Relaxed crystal structures

Ba3Mn2S6 (I4/mmm), relaxed in r2SCAN:
{"group": "I4/mmm", "cell": {"a": 4.71, "c": 25.356}, "sites": [["Ba", "2a", 0, 0, 0], ["Ba", "4e", 0, 0, 0.1777], ["Mn", "4e", 0, 0, 0.3939], ["S", "4e", 0, 0, 0.3025], ["S", "8g", 0, 0.5, 0.085]]}

Ba2US6 (P42/nmc), relaxed in r2SCAN:
{"group": "P4_2/nmc", "origin": 2, "cell": {"a": 5.471, "c": 15.894}, "sites": [["Ba", "4c", 0.75, 0.25, 0.1155], ["U", "2a", 0.75, 0.25, 0.75], ["S", "4d", 0.25, 0.25, 0.2274], ["S", "8g", 0.25, 0.56, 0.4156]]}

Ba2ThS6 (P42/nmc), relaxed in r2SCAN:
{"group": "P4_2/nmc", "origin": 2, "cell": {"a": 5.523, "c": 16.154}, "sites": [["Ba", "4c", 0.75, 0.25, 0.1126], ["Th", "2a", 0.75, 0.25, 0.75], ["S", "4d", 0.25, 0.25, 0.2234], ["S", "8g", 0.25, 0.5609, 0.4176]]}

Ba6Nb5S17 (P1), relaxed in r2SCAN:
{"group": "P1", "cell": {"a": 8.794, "b": 9.078, "c": 8.99, "alpha": 83.24, "beta": 83.01, "gamma": 84.72}, "sites": [["Ba", "1a", 0, 0, 0], ["Ba", "1a", 0.1472, 0.8409, 0.504], ["Ba", "1a", 0.3325, 0.3742, 0.3357], ["Ba", "1a", 0.4958, 0.1755, 0.8722], ["Ba", "1a", 0.662, 0.6802, 0.6898], ["Ba", "1a", 0.8211, 0.5254, 0.1807], ["Nb", "1a", 0.0827, 0.4258, 0.76], ["Nb", "1a", 0.245, 0.6097, 0.9167], ["Nb", "1a", 0.4337, 0.7831, 0.1222], ["Nb", "1a", 0.7729, 0.1021, 0.3881], ["Nb", "1a", 0.9036, 0.2619, 0.6006], ["S", "1a", 0.003, 0.2092, 0.3333], ["S", "1a", 0.1699, 0.3451, 0.005], ["S", "1a", 0.1599, 0.6759, 0.1716], ["S", "1a", 0.1723, 0.1832, 0.6584], ["S", "1a", 0.3027, 0.0068, 0.1793], ["S", "1a", 0.3308, 0.854, 0.8233], ["S", "1a", 0.3314, 0.5214, 0.6662], ["S", "1a", 0.5008, 0.6853, 0.3535], ["S", "1a", 0.4987, 0.5309, 0.0079], ["S", "1a", 0.6392, 0.1969, 0.1901], ["S", "1a", 0.6375, 0.3123, 0.5295], ["S", "1a", 0.6632, 0.86, 0.0051], ["S", "1a", 0.8168, 0.0069, 0.6613], ["S", "1a", 0.8283, 0.3255, 0.8571], ["S", "1a", 0.8356, 0.8596, 0.3385], ["S", "1a", 0.9812, 0.6722, 0.8485], ["S", "1a", 0.9733, 0.5194, 0.516]]}

Ba2VS4 (P21/m), relaxed in r2SCAN:
{"group": "P2_1/m", "cell": {"a": 6.83, "b": 6.743, "c": 8.959, "beta": 109.12}, "sites": [["Ba", "2e", 0.205, 0.25, 0.4224], ["Ba", "2e", 0.29, 0.25, 0.9596], ["V", "2e", 0.7119, 0.25, 0.7899], ["S", "2e", 0.8642, 0.25, 0.0494], ["S", "2e", 0.9168, 0.25, 0.6421], ["S", "4f", 0.4975, 0.5015, 0.7265]]}

Ba3US7 (Imm2), relaxed in r2SCAN:
{"group": "Imm2", "cell": {"a": 5.593, "b": 12.024, "c": 9.152}, "sites": [["Ba", "2a", 0, 0, 0], ["Ba", "4d", 0, 0.2578, 0.2965], ["U", "2b", 0, 0.5, 0.9152], ["S", "2a", 0, 0, 0.3554], ["S", "4c", 0.3134, 0, 0.7018], ["S", "4d", 0, 0.2733, 0.9508], ["S", "4d", 0, 0.413, 0.6167]]}
